Relaxed structures from a DFT study of the gas-phase insertion MoO2Cl2 + SiH2 → MoO2(SiH2Cl)Cl

They can include metastable forms and fragments. Learned potentials proposed many of the starting structures.

A free molecule (2 Cl, 2 H, 1 Mo, 2 O and 1 Si atoms, singlet), relaxed in ωB97X-D3(BJ):
8
pbc="F F F"
Mo 0.584 0.924 -0.709
Cl -0.885 2.62 -0.836
O 2.023 1.248 0.064
O 0.888 0.063 -2.101
Si -0.353 -0.923 0.766
H 0.5 -2.132 0.769
H -0.59 -0.441 2.147
Cl -2.166 -1.358 -0.1
